Relaxed structures: amorphous SiO2/HfO2 with an oxide layer of 75% Ba and 25% Nd

Each slab has the added oxide between SiO2 below and HfO2 above. Learned potentials melted, quenched and relaxed it. DFT then relaxed only its middle, for up to 12 steps.

A slab (Ba6Hf24Nd2O105Si24), relaxed in r2SCAN:
161
Lattice="10.5 0 0 0 10.5 0 0 0 30" pbc="T T F"
O 4.412 6.795 5.43
O 7.144 5.593 5.531
O 6.762 8.245 5.57
O 9.366 8.758 5.578
O 7.743 0.365 5.764
O 1.712 7.989 5.76
Si 6.051 6.814 5.945
O 9.973 4.476 6.013
O 1.966 5.513 5.966
Si 2.872 6.86 6.151
Si 7.913 9.271 6.159
O 7.751 3.126 6.309
Si 8.308 4.665 6.335
O 5.55 1.588 6.44
Si 0.274 8.526 6.398
Si 7.18 1.645 6.639
Si 0.908 4.649 6.872
O 0.64 10.018 6.889
O 3.124 0.401 6.991
O 1.903 3.441 7.395
Si 4.538 0.977 7.558
O 5.881 6.712 7.557
O 10.245 7.582 7.598
O 8.402 5.485 7.732
O 3.268 7.054 7.728
O 7.734 9.245 7.807
Si 1.796 0.036 7.861
O 4.245 4.676 7.933
O 7.498 1.3 8.217
O 0.429 5.288 8.305
Si 4.544 6.226 8.315
Si 3.195 3.532 8.407
Si 9.655 6.299 8.383
O 5.365 10.351 8.408
O 4.045 2.17 8.516
O 1.057 1.199 8.755
Si 6.973 10.341 8.766
O 2.264 9.379 8.906
Ba 9.918 2.633 9.523
O 2.576 4.091 9.752
O 4.61 6.458 9.901
O 9.317 6.479 9.95
O 7.009 10.019 10.318
Si 2.628 9.527 10.533
O 6.944 5.825 10.69
O 4.208 9.924 10.781
Si 8.477 5.609 11.107
Si 5.582 6.503 11.205
O 2.393 8.061 11.183
Si 2.569 4.004 11.347
O 8.797 4.067 11.267
O 1.746 0.129 11.391
Si 5.689 9.644 11.383
O 1.404 2.884 11.563
O 5.914 8.043 11.566
O 3.983 3.462 11.899
O 2.242 5.492 11.889
O 9.949 1.315 12.126
Si 1.076 1.394 12.227
Si 2.178 7.038 12.43
O 4.993 5.769 12.495
O 8.777 6.335 12.544
Ba 8.751 9.265 12.543
O 6.174 10.399 12.666
O 0.619 7.231 12.874
Si 4.731 4.272 13.156
Nd 8.602 2.973 13.499
O 6.127 3.608 13.526
Si 10.086 6.163 13.575
O 1.659 1.557 13.722
O 0.096 4.631 13.676
O 3.136 7.383 13.661
O 3.498 4.212 14.281
Ba 4.883 1.039 14.547
O 9.128 10.184 14.721
Hf 1.618 3.367 14.851
O 7.445 1.742 14.962
O 9.613 6.794 14.955
Si 3.275 7.99 15.229
O 3.228 9.59 15.152
O 10.184 2.593 15.358
Si 8.018 0.407 15.658
O 6.752 9.898 15.864
Ba 0.835 10.25 15.938
O 1.86 7.442 15.954
O 4.566 7.359 16.008
O 2.759 2.244 16.174
O 1.057 4.495 16.435
Hf 0.104 6.645 16.791
Nd 7.116 8.031 17.011
O 8.693 0.789 17.125
Hf 9.945 3.299 17.221
O 9.115 5.228 17.222
Ba 3.522 5.407 17.279
O 9.449 8.118 17.415
Hf 2.958 1.505 17.997
O 0.867 2.062 18.106
O 7.927 3.137 18.172
O 2.416 10.093 18.268
O 1.304 6.306 18.434
O 4.981 1.976 18.461
O 6.49 6.197 18.565
O 6.979 9.69 18.739
Hf 7.695 1.281 18.86
Hf 8.133 4.997 19.111
O 10.05 4.035 19.383
O 2.764 2.475 19.712
O 9.332 1.306 19.867
O 9.236 6.457 19.934
O 4.388 4.55 19.983
O 4.298 8.06 19.967
Ba 9.474 9.066 20.117
Hf 2.618 9.467 20.132
Hf 0.635 2.423 20.182
Hf 0.605 5.895 20.209
Hf 4.65 2.544 20.337
Hf 5.471 6.171 20.331
Hf 5.749 9.527 20.329
O 4.112 0.274 20.41
O 6.618 0.952 20.693
O 6.921 4.58 20.724
O 1.415 0.528 20.781
O 1.461 7.827 20.753
O 1.496 4.237 20.894
O 6.777 7.83 20.872
O 0.245 2.539 22.428
O 0.243 6.038 22.428
O 0.243 9.539 22.428
O 5.491 2.541 22.452
O 5.49 6.04 22.451
O 5.49 9.539 22.452
O 2.773 2.533 22.637
O 8.018 2.542 22.635
O 2.771 6.034 22.634
O 8.017 6.039 22.636
O 2.772 9.535 22.637
O 8.015 9.54 22.638
Hf 1.658 0.784 22.916
Hf 6.902 0.791 22.933
Hf 1.658 4.284 22.913
Hf 6.902 4.29 22.934
Hf 1.657 7.785 22.913
Hf 6.902 7.788 22.933
Hf 4.238 2.533 24.035
Hf 9.495 2.539 24.015
Hf 4.237 6.034 24.033
Hf 9.495 6.038 24.015
Hf 4.238 9.534 24.035
Hf 9.494 9.538 24.015
O 0.285 0.788 24.383
O 5.533 0.787 24.407
O 0.288 4.285 24.384
O 5.533 4.287 24.409
O 0.287 7.789 24.382
O 5.533 7.785 24.408
O 8.348 7.788 24.45
O 3.09 0.783 24.456
O 8.347 0.792 24.45
O 3.09 4.284 24.451
O 8.348 4.291 24.451
O 3.09 7.783 24.451

A slab (Ba6Hf24Nd2O105Si24), relaxed in r2SCAN:
161
Lattice="10.5 0 0 0 10.5 0 0 0 30" pbc="T T F"
O 4.008 6.889 5.407
O 0.987 2.714 5.545
O 1.86 5.415 5.533
O 1.375 8.033 5.59
O 0.278 0.039 5.737
O 5.607 4.732 5.777
O 6.736 7.254 5.791
O 9.162 8.438 5.944
Si 2.464 6.873 6.003
O 5.872 1.86 6.128
Si 5.41 6.345 6.101
Si 0.933 4.253 6.166
Si 0.179 8.973 6.244
O 9.908 4.815 6.272
Si 1.073 1.298 6.396
O 6.916 9.828 6.39
O 2.594 0.757 6.617
Si 6.163 3.413 6.594
O 7.766 3.491 6.613
Si 7.649 8.38 6.582
Si 6.219 0.589 7.125
Si 8.824 4.387 7.412
O 2.664 7.051 7.623
O 1.383 4.031 7.696
O 5.21 6.527 7.699
O 4.829 0.07 7.821
O 0.377 8.959 7.842
O 0.527 1.597 7.926
Si 3.307 0.58 8.072
O 5.564 3.476 8.095
O 8.032 5.595 8.092
O 7.292 1.156 8.237
O 7.77 8.082 8.193
Si 3.836 6.4 8.55
O 3.392 2.081 8.695
Si 0.557 3.048 8.674
O 9.531 3.603 8.652
O 3.46 4.846 8.673
Si 4.21 3.451 8.958
O 2.446 10.055 9.035
Si 7.539 6.77 9.179
Si 0.995 9.404 9.255
Si 7.354 0.707 9.806
O 6.188 6.533 10.001
O 3.459 6.99 10.039
O 0.397 0.069 10.209
O 1.041 3.042 10.223
O 1.073 8.126 10.177
O 7.222 9.647 10.192
O 6.08 1.468 10.404
O 8.584 7.289 10.371
O 1.05 5.633 10.522
O 8.684 1.25 10.571
O 4.536 3.433 10.582
Si 1.953 6.96 10.818
Si 7.954 8.539 11.211
Si 9.784 0.329 11.335
Si 0.711 4.269 11.302
Si 5.784 2.698 11.403
O 6.994 3.763 11.623
O 9.699 4.134 11.838
O 9.196 9.422 11.825
Ba 2.769 1.514 12.029
Nd 4.924 6.988 12.157
O 2.37 7.163 12.317
O 1.842 4.013 12.43
O 6.945 8.182 12.382
O 10.481 1.101 12.607
Si 8.296 3.856 12.64
O 5.271 2.007 12.745
O 8.297 2.322 13.282
O 4.051 5.267 13.595
O 4.461 8.554 13.704
Si 2.702 4.373 13.833
O 8.016 4.872 13.823
Si 9.502 1.427 13.971
Ba 6.302 10.169 14.047
O 3.168 2.862 14.241
O 8.94 0.005 14.48
Ba 5.838 3.599 14.828
O 1.699 5.014 14.92
Ba 2.438 7.564 14.859
O 10.185 2.225 15.164
Ba 9.487 5.258 16.031
Ba 1.893 2.561 16.36
O 6.827 0.372 16.646
O 7.244 4.152 16.797
O 0.623 7.5 16.784
Nd 9.263 10.412 16.759
O 1.115 0.345 17.097
O 8.62 1.491 18.304
O 7.808 9.146 18.542
Hf 6.682 0.573 18.589
O 3.109 3.301 18.553
Hf 6.629 4.312 18.584
O 7.846 6.144 18.634
O 5.712 2.402 18.734
O 10.49 5.563 18.696
O 5.314 5.938 18.686
Hf 0.951 7.505 18.675
O 10.3 9.305 18.759
O 5.299 9.377 18.759
Hf 1.224 0.294 19.036
O 0.544 2.383 18.991
O 2.442 6.121 19.191
Hf 6.527 7.647 19.16
O 2.352 8.957 19.27
Hf 1.473 4.199 19.439
O 2.92 0.84 19.947
O 8.107 3.912 19.921
Hf 9.252 2.194 20.122
Hf 4.143 2.486 20.157
Hf 9.114 5.791 20.233
Hf 4.049 5.731 20.301
Hf 8.976 9.332 20.315
Hf 4.022 9.582 20.263
O 7.918 0.559 20.44
O 10.405 7.484 20.603
O 10.487 0.493 20.724
O 5.243 0.668 20.734
O 5.353 4.176 20.675
O 4.969 7.616 20.688
O 7.784 7.623 20.693
O 10.442 4.13 20.815
O 2.797 4.095 20.89
O 4.06 2.346 22.397
O 9.31 2.349 22.385
O 4.06 5.845 22.397
O 9.314 5.851 22.382
O 4.056 9.353 22.397
O 9.31 9.36 22.383
O 6.588 2.347 22.591
O 1.342 2.35 22.588
O 1.342 5.848 22.584
O 6.588 5.851 22.583
O 1.339 9.352 22.59
O 6.586 9.351 22.584
Hf 0.225 0.602 22.87
Hf 5.471 0.599 22.88
Hf 0.227 4.098 22.868
Hf 5.475 4.098 22.877
Hf 0.229 7.6 22.866
Hf 5.473 7.599 22.878
Hf 2.812 2.347 23.983
Hf 8.065 2.348 23.973
Hf 2.811 5.845 23.981
Hf 8.064 5.851 23.967
Hf 2.81 9.349 23.983
Hf 8.063 9.351 23.969
O 9.359 0.602 24.346
O 9.358 4.101 24.338
O 9.361 7.603 24.335
O 1.664 0.6 24.404
O 4.107 0.598 24.358
O 6.918 0.597 24.402
O 1.663 4.099 24.404
O 4.108 4.095 24.353
O 6.919 4.103 24.398
O 1.666 7.597 24.399
O 4.109 7.598 24.353
O 6.92 7.601 24.397

A slab (Ba6Hf24Nd2O105Si24), relaxed in r2SCAN:
161
Lattice="10.5 0 0 0 10.5 0 0 0 30" pbc="T T F"
O 7.545 0.778 5.367
O 10.329 0.141 5.483
O 1.851 8.677 5.595
O 4.796 1.503 5.71
O 2.401 5.958 5.812
O 2.276 0.732 5.861
O 6.737 3.185 5.879
Si 8.825 0.057 6.095
Si 6.364 1.635 6.124
O 4.416 7.71 6.096
O 8.548 8.969 6.09
Si 2.773 7.508 6.248
Si 1.202 10.078 6.188
O 6.147 5.694 6.29
O 2.776 3.269 6.37
Si 3.366 1.736 6.477
O 0.393 4.509 6.827
Si 2.027 4.667 6.78
Si 6.69 4.343 6.991
O 9.346 6.672 7.031
Si 5.548 6.995 7.052
Si 8.456 7.984 7.356
O 8.212 4.478 7.534
O 8.913 0.657 7.627
Si 9.656 5.201 7.642
O 6.854 7.806 7.564
O 6.475 1.238 7.706
O 2.497 7.604 7.847
O 0.888 9.844 7.778
O 3.584 1.217 7.993
O 5.593 3.934 8.133
O 2.55 5.073 8.268
O 4.798 6.534 8.412
Si 7.773 1.135 8.689
O 9.142 8.653 8.66
Si 3.217 6.475 8.758
Si 0.05 9.358 9.081
O 10.115 5.268 9.19
O 8.218 2.537 9.344
Si 3.739 1.296 9.552
Si 5.31 3.682 9.737
O 7.489 0.119 9.915
O 5.106 2.081 9.951
O 2.442 2.169 10.011
O 10.172 0.051 10.199
O 1.152 8.768 10.15
O 3.038 6.784 10.302
O 3.821 10.366 10.267
O 3.934 4.247 10.43
O 6.591 4.125 10.634
Si 7.883 3.124 10.818
Si 10.291 5.017 10.761
Si 2.576 3.473 10.951
O 1.26 4.375 11.002
O 9.145 3.998 11.32
Si 0.647 9.858 11.324
O 10.094 6.443 11.475
Si 7.423 0.239 11.569
Si 4.405 9.961 11.728
O 7.461 1.906 11.793
O 5.984 9.971 11.844
Si 3.336 7.037 11.876
O 1.438 0.578 12.075
O 3.677 8.62 12.125
O 2.784 2.864 12.47
O 4.5 6.191 12.488
O 0.257 8.881 12.52
O 1.895 6.84 12.657
Si 0.308 7.25 12.711
O 8.363 10.123 12.673
O 3.977 0.596 12.81
Si 2.542 1.327 13.016
Ba 7.027 7.168 13.801
Ba 4.641 4.224 14.045
O 10.042 6.974 14.056
O 2.196 1.298 14.558
Ba 9.79 0.586 14.795
O 6.531 2.693 15.018
Ba 1.969 7.301 15.382
Nd 5.924 0.523 15.458
O 9.759 3.124 15.556
O 7.685 5.264 15.592
O 5.032 6.402 15.641
O 2.698 4.276 15.719
O 6.74 8.771 15.721
O 3.984 9.447 15.83
O 1.047 9.62 16.084
Hf 7.884 3.506 16.29
Hf 2.509 0.34 16.372
O 7.84 1.115 16.711
Hf 0.877 3.921 16.659
O 0.482 5.809 16.716
Hf 5.116 8.018 16.757
O 4.445 1.206 17.073
Ba 8.827 6.837 17.067
O 1.105 1.704 17.246
Nd 4.185 5.055 17.426
O 3.313 7.222 17.514
O 6.236 3.934 18.027
O 9.443 3.995 18.067
O 2.222 4.167 18.315
O 6.147 9.622 18.324
O 9.525 9.65 18.382
Hf 7.842 0.461 18.536
O 2.587 10.351 18.468
O 5.53 7.07 18.656
Hf 0.667 0.597 18.898
Hf 4.521 0.522 18.958
O 9.266 1.565 19.364
O 6.406 1.503 19.466
O 8.102 7.314 19.698
Ba 2.542 7.601 19.788
O 4.057 2.186 19.88
Hf 5.996 3.426 19.92
Hf 9.673 3.477 19.935
Hf 6.241 8.311 19.96
O 1.068 2.097 20.083
Hf 2.519 3.487 20.115
Hf 9.389 8.677 20.16
O 4.327 4.651 20.445
O 4.539 9.503 20.428
O 7.824 4.16 20.523
O 0.724 9.598 20.461
O 7.803 9.785 20.519
O 0.78 4.661 20.59
O 2.577 3.253 22.209
O 6.079 3.253 22.207
O 9.581 3.255 22.205
O 2.571 8.504 22.202
O 6.08 8.503 22.202
O 9.59 8.505 22.202
O 2.578 0.531 22.396
O 6.079 0.528 22.398
O 9.581 0.531 22.393
O 2.576 5.779 22.398
O 6.077 5.778 22.399
O 9.578 5.781 22.394
Hf 0.826 4.662 22.689
Hf 4.325 4.664 22.692
Hf 7.828 4.665 22.689
Hf 0.829 9.912 22.687
Hf 4.326 9.917 22.685
Hf 7.831 9.916 22.683
Hf 2.578 1.997 23.791
Hf 6.079 2 23.788
Hf 9.581 1.998 23.787
Hf 2.575 7.251 23.786
Hf 6.078 7.25 23.785
Hf 9.58 7.25 23.785
O 0.828 0.847 24.214
O 4.328 0.851 24.213
O 7.83 0.851 24.212
O 0.824 3.29 24.163
O 4.328 3.293 24.165
O 7.83 3.292 24.16
O 0.825 6.099 24.214
O 4.327 6.104 24.214
O 7.828 6.103 24.212
O 0.829 8.542 24.165
O 4.324 8.543 24.153
O 7.831 8.543 24.154

A slab (Ba6Hf24Nd2O105Si24), relaxed in r2SCAN:
161
Lattice="10.5 0 0 0 10.5 0 0 0 30" pbc="T T F"
O 3.939 5.173 5.513
O 6.318 6.711 5.49
O 1.421 1.264 5.744
O 8.316 8.392 5.669
O 9.181 1.003 5.811
O 1.202 4.577 5.809
O 3.978 0.631 5.945
O 0.269 9.429 5.945
O 8.992 4.563 6.007
O 10.44 6.802 6.017
O 5.67 9.144 5.977
O 6.534 1.057 6.169
Si 5.37 5.598 6.182
Si 0.126 0.5 6.328
O 6.305 4.277 6.339
Si 6.825 8.054 6.252
Si 2.709 4.539 6.401
Si 9.786 8.22 6.375
Si 10.389 5.257 6.49
Si 5.329 0.082 6.62
Si 2.78 1.459 6.614
O 3.137 3.019 6.698
Si 7.97 1.132 6.892
Si 7.769 4.099 6.997
O 8.038 2.604 7.527
O 4.993 6.322 7.583
O 2.613 5.385 7.785
O 0.086 0.824 7.94
O 7.034 8.044 7.881
O 9.595 8.329 7.991
O 8.042 10.459 8.004
O 2.591 0.856 8.114
O 10.423 5.112 8.124
O 5.168 0.045 8.243
O 7.86 4.992 8.347
Si 3.793 6.082 8.626
Si 8.206 8.943 8.569
Si 1.27 0.757 9.041
Si 9.235 4.966 9.216
O 3.28 7.457 9.278
O 1.203 9.79 9.737
O 4.395 5.168 9.821
Si 5.068 0.218 9.899
O 9.509 3.606 10.005
O 1.017 1.919 10.104
O 8.201 8.919 10.136
O 9.103 6.07 10.411
O 6.469 0.77 10.514
O 4.787 9.209 10.475
O 3.789 1.039 10.591
Si 3.778 7.989 10.72
Si 10.216 2.488 10.906
O 9.104 1.33 11.083
Si 5.018 5.356 11.345
O 6.66 5.428 11.303
Si 1.2 9.349 11.277
O 2.341 8.197 11.524
Si 7.587 1.083 11.715
O 4.571 6.958 11.671
Si 8.66 8.837 11.657
Si 8.123 5.905 11.785
O 10.29 8.745 11.796
Si 3.175 0.84 12.135
O 1.696 0.076 12.162
O 0.371 3.151 12.232
O 8.016 7.5 12.289
O 4.391 4.383 12.381
O 7.923 10.07 12.397
Ba 0.879 5.826 12.684
O 7.163 2.164 12.756
O 8.915 5.122 12.898
O 4.223 0.033 12.995
O 2.696 2.169 12.952
Si 1.298 2.792 13.596
Ba 5.965 8.725 13.68
Ba 5.077 2.738 14.193
O 1.673 4.175 14.299
O 0.337 1.868 14.489
Ba 2.777 9.285 14.954
Ba 8.428 3.279 15.071
O 6.206 0.452 15.186
O 6.037 5.296 15.237
O 0.464 9.466 15.681
O 8.066 8.26 15.914
O 2.477 1.039 16.231
O 5.607 8.311 16.215
Hf 0.488 0.821 16.276
O 8.797 0.841 16.539
O 8.554 5.32 16.546
Hf 6.874 6.537 16.464
O 3.063 7.455 16.526
Hf 7.02 9.921 16.569
Ba 3.396 4.96 16.967
Nd 9.823 8.243 17.493
O 0.246 2.468 17.917
O 5.43 6.333 17.938
O 5.329 2.979 17.999
Hf 4.175 8.116 17.979
O 5.485 10.069 18.013
Nd 3.875 1.246 18.117
O 0.234 6.191 18.103
O 0.207 10.325 18.155
O 8.18 3.079 18.254
Hf 9.019 4.987 18.493
O 7.948 6.803 18.543
O 8.045 9.785 18.521
Hf 9.052 1.244 18.593
O 2.894 9.564 18.643
O 2.261 4.389 19.183
O 3.094 6.941 19.206
Hf 6.452 3.053 19.644
Hf 1.103 2.93 19.73
Hf 1.386 6.251 19.743
O 2.353 1.385 19.782
Hf 6.302 6.279 19.789
Hf 1.343 10.063 19.779
Hf 6.454 10.139 19.819
O 7.61 1.321 19.996
O 7.63 4.757 19.971
O 0.39 8.195 20.052
O 5.524 8.232 20.103
O 5.152 1.174 20.216
O 10.361 4.634 20.21
O 10.327 1.171 20.273
O 5.163 4.677 20.277
O 1.116 2.934 21.886
O 6.367 2.935 21.888
O 1.117 6.444 21.883
O 6.367 6.44 21.887
O 1.119 9.941 21.885
O 6.367 9.941 21.887
O 3.839 2.944 22.081
O 9.089 2.945 22.081
O 3.84 6.444 22.082
O 9.088 6.444 22.08
O 3.839 9.943 22.08
O 9.091 9.942 22.081
Hf 4.955 1.193 22.37
Hf 10.205 1.194 22.368
Hf 4.954 4.694 22.374
Hf 10.203 4.695 22.37
Hf 4.955 8.195 22.371
Hf 10.205 8.194 22.368
Hf 2.369 2.941 23.47
Hf 7.619 2.941 23.472
Hf 2.368 6.443 23.47
Hf 7.62 6.443 23.472
Hf 2.369 9.942 23.47
Hf 7.621 9.942 23.471
O 1.076 1.193 23.842
O 6.327 1.194 23.843
O 1.076 4.695 23.839
O 6.326 4.693 23.845
O 1.075 8.195 23.842
O 6.326 8.197 23.843
O 3.516 1.193 23.894
O 8.768 1.192 23.894
O 3.517 4.693 23.898
O 8.767 4.694 23.897
O 3.517 8.193 23.895
O 8.768 8.191 23.896

A slab (Ba6Hf24Nd2O105Si24), relaxed in r2SCAN:
161
Lattice="10.5 0 0 0 10.5 0 0 0 30" pbc="T T F"
O 1.486 5.811 5.336
O 1.448 0.438 5.63
O 2.027 2.975 5.592
O 0.643 8.482 5.693
O 9.312 0.175 6.011
O 3.98 1.221 6.008
Si 1.259 4.335 6.05
O 10.128 4.132 6.089
O 6.756 0.891 6.173
Si 1.515 7.2 6.245
Si 2.407 1.551 6.326
O 5.111 9.277 6.254
Si 0.287 9.986 6.252
O 3.102 7.544 6.459
Si 5.26 0.381 6.578
Si 8.188 0.898 6.985
Si 4.492 8.036 7.137
O 8.543 2.497 7.312
Si 9.067 4.085 7.345
O 7.865 5.227 7.266
O 5.612 6.841 7.333
O 1.867 4.511 7.553
O 0.76 6.857 7.652
O 0.387 9.993 7.875
O 2.063 1.444 7.956
Si 6.961 6.324 8.131
O 5.217 0.581 8.179
O 8.077 10.421 8.33
Si 0.943 5.465 8.473
O 10.018 4.666 8.596
O 7.754 7.709 8.564
O 4.125 8.691 8.594
Si 0.948 0.635 8.877
O 10.414 1.856 9.282
Si 7.846 9.147 9.288
Si 4.861 9.972 9.287
O 6.616 5.584 9.543
O 5.575 3.141 9.918
O 1.627 5.686 9.902
O 6.304 9.337 9.878
O 9.24 9.033 10.112
O 8.27 3.418 10.211
O 1.153 10.314 10.257
Si 6.739 4.081 10.419
O 4.087 0.111 10.537
Si 9.621 2.562 10.56
Si 0.105 9.22 10.935
O 1.102 7.941 11.149
Ba 3.54 2.898 11.209
O 0.272 3.401 11.371
Si 1.352 6.353 11.363
O 9.229 1.326 11.517
Nd 5.714 6.921 11.753
O 6.443 4.691 11.891
O 0.043 5.827 12.126
O 2.701 5.922 12.209
O 7.511 8.119 12.195
Si 4.362 10.245 12.161
O 5.85 0.396 12.446
O 4.23 8.669 12.387
O 10.175 9.645 12.432
Si 10.466 4.291 12.766
Si 9.656 0.655 12.929
O 3.275 0.623 12.966
O 9.138 3.879 13.459
O 1.322 4.246 13.689
O 8.236 0.681 13.764
O 3.865 3.978 13.756
Si 2.718 5.124 13.76
Si 7.426 8.041 13.793
Si 6.624 0.413 13.893
O 0.338 1.086 13.884
O 6.336 6.841 14.053
Ba 1.728 8.863 14.095
O 6.579 9.36 14.411
Ba 6.945 4.263 14.521
O 8.811 7.945 14.618
O 2.769 6.312 14.832
O 5.88 1.443 14.875
Nd 3.49 1.743 15.049
O 2.88 10.112 16.058
Ba 9.749 1.244 16.184
Ba 5.224 8.21 16.316
O 2.224 2.698 16.542
O 8.559 3.444 16.548
O 9.899 5.895 16.592
Hf 9.085 7.83 16.605
O 0.528 8.672 16.867
O 8.03 9.594 16.906
O 7.288 6.764 17.012
Si 9.504 4.492 17.283
Ba 1.962 6.05 17.358
Hf 2.032 9.794 17.858
O 0.359 3.942 18.041
O 0.802 0.936 18.25
O 3.276 8.22 18.361
O 3.336 0.95 18.543
Hf 2.117 2.651 18.511
O 3.349 4.287 18.566
O 6.218 4.446 18.635
O 8.721 1.162 18.727
O 8.683 4.74 18.71
O 8.83 7.92 18.721
Hf 7.594 9.828 18.811
O 6.21 0.847 18.947
Hf 7.273 6.326 18.991
O 6.109 8.445 19.025
Hf 7.265 2.744 19.144
O 0.59 6.2 19.828
O 0.755 9.502 19.844
Hf 10.224 0.862 20.042
Hf 4.619 4.511 20.084
Hf 4.368 7.887 20.105
Hf 4.541 1.099 20.153
O 0.681 2.688 20.213
Hf 10.127 4.455 20.193
O 5.723 6.291 20.228
Hf 10.128 7.875 20.245
O 5.823 2.782 20.475
O 3.333 2.696 20.582
O 8.588 2.938 20.622
O 3.324 6.235 20.634
O 8.706 9.773 20.584
O 8.605 6.271 20.677
O 3.752 9.762 20.665
O 4.582 1.001 22.275
O 9.829 1.011 22.264
O 4.586 4.504 22.273
O 9.831 4.508 22.267
O 4.587 7.996 22.278
O 9.834 8.005 22.268
O 2.055 0.996 22.459
O 7.302 1.011 22.467
O 2.056 4.496 22.461
O 7.304 4.513 22.472
O 2.06 7.995 22.466
O 7.304 8.008 22.471
Hf 3.172 2.748 22.753
Hf 8.418 2.761 22.752
Hf 3.174 6.244 22.756
Hf 8.419 6.26 22.756
Hf 3.172 9.747 22.758
Hf 8.417 9.76 22.75
Hf 0.582 0.999 23.847
Hf 5.834 1.006 23.861
Hf 0.583 4.497 23.851
Hf 5.833 4.506 23.863
Hf 0.584 7.997 23.852
Hf 5.835 8.004 23.865
O 4.539 2.756 24.23
O 9.79 2.756 24.224
O 4.536 6.248 24.238
O 9.788 6.255 24.229
O 4.536 9.753 24.237
O 9.787 9.76 24.221
O 1.731 2.745 24.274
O 6.982 2.757 24.283
O 1.729 6.244 24.275
O 6.981 6.26 24.289
O 1.727 9.746 24.275
O 6.979 9.758 24.28

A slab (Ba6Hf24Nd2O105Si24), relaxed in r2SCAN:
161
Lattice="10.5 0 0 0 10.5 0 0 0 30" pbc="T T F"
O 3.78 10.468 5.305
O 1.109 0.936 5.384
O 9.047 0.356 5.594
O 6.567 9.819 5.564
O 8.426 7.992 5.722
Si 2.573 0.771 6.064
Si 8.095 9.594 6.096
Si 10.237 1.318 6.219
O 10.096 2.97 6.229
O 6.473 6.124 6.221
Si 5.128 10.182 6.229
O 3.135 2.263 6.403
O 8.878 5.301 6.468
Si 7.968 6.648 6.578
O 5.051 3.951 6.748
O 5.435 1.147 6.911
O 4.681 8.892 7.114
Si 4.541 2.48 7.199
Si 9.962 4.317 7.191
Si 5.628 5.337 7.371
O 0.673 5.413 7.47
O 2.347 10.496 7.5
O 8.275 9.634 7.709
O 10.433 0.871 7.773
O 2.32 7.533 7.889
O 4.578 6.407 7.979
O 7.896 7.128 8.147
Si 3.906 7.888 8.128
Si 0.96 6.769 8.364
O 10.276 7.886 8.352
Si 1.273 0.52 8.604
O 9.624 3.639 8.638
O 6.603 4.826 8.57
Si 8.754 8.41 8.66
O 4.354 2.448 8.805
O 1.786 2.01 8.99
O 4.064 8.633 9.543
Si 3.037 2.757 9.701
O 2.911 4.372 9.766
O 1.17 6.297 9.927
O 1.08 10.044 9.857
Si 9.153 3.27 10.128
O 8.005 2.126 10.226
Si 6.851 4.914 10.196
O 8.505 8.897 10.158
O 8.428 4.662 10.606
Si 2.339 5.524 10.752
O 6.445 6.351 10.84
O 6.047 3.706 10.936
O 5.497 1.023 10.979
O 10.459 2.806 11.022
Si 6.586 2.128 11.113
O 3.479 6.63 11.131
Si 3.853 8.198 11.053
O 2.701 2.245 11.233
Si 1.154 9.69 11.436
Si 8.822 9.04 11.737
O 2.623 9.043 11.757
Si 1.189 2.185 11.867
O 5.191 8.406 11.937
O 10.437 8.727 11.869
O 1.913 4.935 12.175
Si 6.377 7.254 12.2
O 1.001 0.591 12.262
O 8.577 10.485 12.379
O 7.846 7.964 12.466
O 7.062 2.094 12.719
Ba 4.473 0.772 13.44
O 1.288 2.809 13.365
O 5.985 6.531 13.546
Si 7.887 0.92 13.571
O 3.824 3.553 13.614
Si 2.342 4.118 13.593
Ba 3.304 7.206 14.296
O 8.95 1.781 14.401
Ba 6.334 4.162 14.352
O 6.887 0.078 14.493
O 1.856 5.064 14.776
Nd 0.476 1.091 15.013
O 3.274 9.598 14.952
O 10.411 9.436 15.196
Ba 7.616 7.942 15.524
O 4.723 4.104 16.352
O 7.026 5.638 16.366
O 4.929 7.596 16.52
O 4.643 0.738 16.614
O 1.921 2.237 16.564
O 2.097 7.815 16.719
Hf 3.791 9.296 16.874
Hf 0.478 8.927 17
O 10.067 0.876 17.184
Ba 1.222 5.395 17.182
Hf 3.973 2.502 17.251
O 9.59 7.568 17.275
Hf 5.387 5.78 17.403
Ba 7.303 0.865 17.491
O 2.127 10.16 17.845
Hf 1.155 1.28 18.272
O 3.485 5.449 18.296
O 5.514 2.502 18.529
O 7.277 8.983 18.478
O 2.754 2.52 18.907
O 4.363 9.229 18.925
O 0.013 9.274 19.044
Hf 8.931 8.042 19.231
O 9.097 5.975 19.295
O 5.825 5.847 19.392
O 1.932 6.954 19.959
Hf 3.691 5.792 20.193
Hf 5.955 9.044 20.171
O 6.616 0.457 20.264
O 1.17 1.05 20.291
Nd 2.268 9.229 20.317
Hf 5.714 2.24 20.482
O 1.815 4.445 20.536
O 7.023 3.686 20.613
Hf 0.302 5.834 20.631
Hf 7.583 5.526 20.67
O 7.344 7.643 20.666
Hf 2.4 2.526 20.893
O 3.972 1.017 21.045
O 4.233 3.899 21.033
O 4.323 7.682 21.037
O 9.487 4.4 21.148
O 9.92 7.604 21.089
O 0.531 2.409 22.671
O 5.784 2.409 22.676
O 0.534 5.905 22.669
O 5.783 5.91 22.677
O 0.533 9.406 22.671
O 5.786 9.406 22.675
O 3.258 2.412 22.873
O 8.504 2.41 22.864
O 3.256 5.912 22.871
O 8.506 5.913 22.864
O 3.256 9.413 22.873
O 8.508 9.41 22.865
Hf 4.372 0.662 23.164
Hf 9.621 0.662 23.152
Hf 4.372 4.163 23.161
Hf 9.62 4.161 23.151
Hf 4.37 7.664 23.163
Hf 9.622 7.661 23.151
Hf 1.785 2.41 24.257
Hf 7.038 2.409 24.258
Hf 1.784 5.909 24.257
Hf 7.039 5.911 24.258
Hf 1.783 9.41 24.258
Hf 7.04 9.407 24.258
O 0.492 0.66 24.626
O 5.746 0.66 24.633
O 0.491 4.161 24.625
O 5.744 4.163 24.634
O 0.49 7.661 24.626
O 5.744 7.665 24.633
O 2.932 0.661 24.688
O 8.187 0.659 24.68
O 2.932 4.161 24.685
O 8.185 4.161 24.677
O 2.93 7.661 24.686
O 8.187 7.659 24.681
